Relaxed structures: SrSnO3/K0.5Na0.5TaO3 on BaSn0.25Ti0.75O3(001)

Each layer is strained to the substrate's lattice, and an alloy is one ordered cell. In a superlattice, the layers' middles were held while the interfaces relaxed.

Bulk SrSnO3, strained in its (001) plane, started from a⁻a⁻c⁻ tilts (SrSnO3), relaxed in r2SCAN:
{"group": "C2/c", "cell": {"a": 9.908, "b": 5.697, "c": 5.697, "beta": 124.54}, "sites": [["O", "4e", 0, 0.2951, 0.75], ["O", "8f", 0.2295, 0.0438, 0.6859], ["Sn", "4c", 0.25, 0.25, 0], ["Sr", "4e", 0, 0.2541, 0.25]]}

A superlattice of the two layers (5 K, 6 Na, 72 O, 13 Sn, 13 Sr and 11 Ta atoms), relaxed in r2SCAN:
120
Lattice="5.697 0 0 0 5.697 0 0 0 48.0938" pbc="T T T"
Ta 5.686 0.025 0.011
Sn 2.856 2.87 0.003
O 4.299 4.331 0.035
O 4.368 1.458 0.075
K 2.853 0.046 1.972
O 2.676 2.854 2.011
O 0.117 5.645 1.97
Na 0.004 3.002 2.117
O 4.29 1.426 3.895
Ta 2.833 2.955 3.937
O 4.275 4.25 3.901
Ta 0.005 0.111 3.958
O 1.4 1.422 4.004
O 1.399 4.253 4.021
K 2.851 0.032 5.927
O 2.884 2.84 5.924
Na 5.683 2.971 5.949
O 5.659 5.667 5.922
Ta 0 0 7.893
O 1.412 1.436 7.891
O 4.285 1.436 7.895
Ta 2.849 2.849 7.893
O 1.412 4.261 7.891
O 4.285 4.261 7.896
O 0.003 0 9.867
K 2.848 0 9.867
Na 0.002 2.85 9.867
O 2.845 2.848 9.867
Ta 0 0 11.84
O 1.412 1.436 11.842
O 4.285 1.436 11.838
Ta 2.849 2.849 11.84
O 1.412 4.261 11.842
O 4.285 4.261 11.838
K 2.849 0 13.813
O 5.694 0 13.813
O 2.852 2.849 13.813
Na 5.695 2.847 13.813
O 1.402 1.426 15.743
Ta 0.012 0.111 15.786
O 4.282 1.422 15.817
Ta 2.845 2.947 15.789
O 1.408 4.247 15.756
O 4.274 4.242 15.83
K 2.851 0.056 17.737
Na 0.054 3.076 17.682
O 2.713 2.812 17.757
O 0.095 5.656 17.757
O 4.257 1.37 19.646
O 4.32 4.223 19.569
Ta 0.003 0.104 19.739
Ta 2.895 2.957 19.735
O 1.427 1.405 19.882
O 1.498 4.297 19.857
O 5.448 5.573 21.65
O 3.132 2.839 21.657
Sr 2.848 0.132 21.761
Na 0 3.028 21.824
O 1.205 1.641 23.399
O 1.674 4.523 23.521
Sn 2.83 2.851 23.717
Sn 0.014 5.696 23.716
O 4.042 1.198 23.908
O 4.457 4.091 23.989
Sr 5.666 2.708 25.723
Sr 2.882 5.548 25.744
O 0.349 0.104 25.751
O 2.49 2.88 25.752
O 4.07 1.224 27.519
O 4.476 4.073 27.497
Sn 5.696 0.005 27.785
Sn 2.85 2.847 27.786
O 1.627 4.474 28.046
O 1.226 1.623 28.077
Sr 2.816 0.151 29.814
O 3.217 2.785 29.822
Sr 0.03 3.002 29.817
O 5.329 5.619 29.821
O 1.226 1.62 31.575
O 1.622 4.469 31.575
Sn 0 0 31.856
Sn 2.849 2.849 31.856
O 4.075 1.228 32.136
O 4.471 4.077 32.136
O 0.372 0.072 33.885
Sr 5.666 2.696 33.885
O 2.476 2.921 33.885
Sr 2.879 5.545 33.885
O 4.075 1.228 35.634
O 4.471 4.077 35.634
Sn 0 0 35.915
Sn 2.849 2.849 35.915
O 1.226 1.62 36.196
O 1.622 4.469 36.196
Sr 2.818 0.152 37.945
O 3.221 2.776 37.945
Sr 0.031 3.001 37.945
O 5.325 5.625 37.945
O 1.223 1.622 39.705
O 1.627 4.47 39.701
Sn 2.851 2.846 39.974
Sn 5.695 5.694 39.974
O 4.071 1.221 40.258
O 4.476 4.069 40.257
O 0.355 0.058 42.006
Sr 5.67 2.692 42.018
O 2.497 2.917 42.009
Sr 2.876 5.539 42.012
O 4.053 1.19 43.805
O 4.494 4.044 43.824
Sn 2.838 2.831 44.04
Sn 0.012 5.683 44.036
O 1.194 1.641 44.281
O 1.651 4.488 44.295
Sr 2.86 0.064 46.094
O 3.146 2.789 46.065
Sr 5.696 2.909 46.116
O 5.442 5.69 46.088
O 1.397 4.306 47.842
O 1.435 1.378 47.861
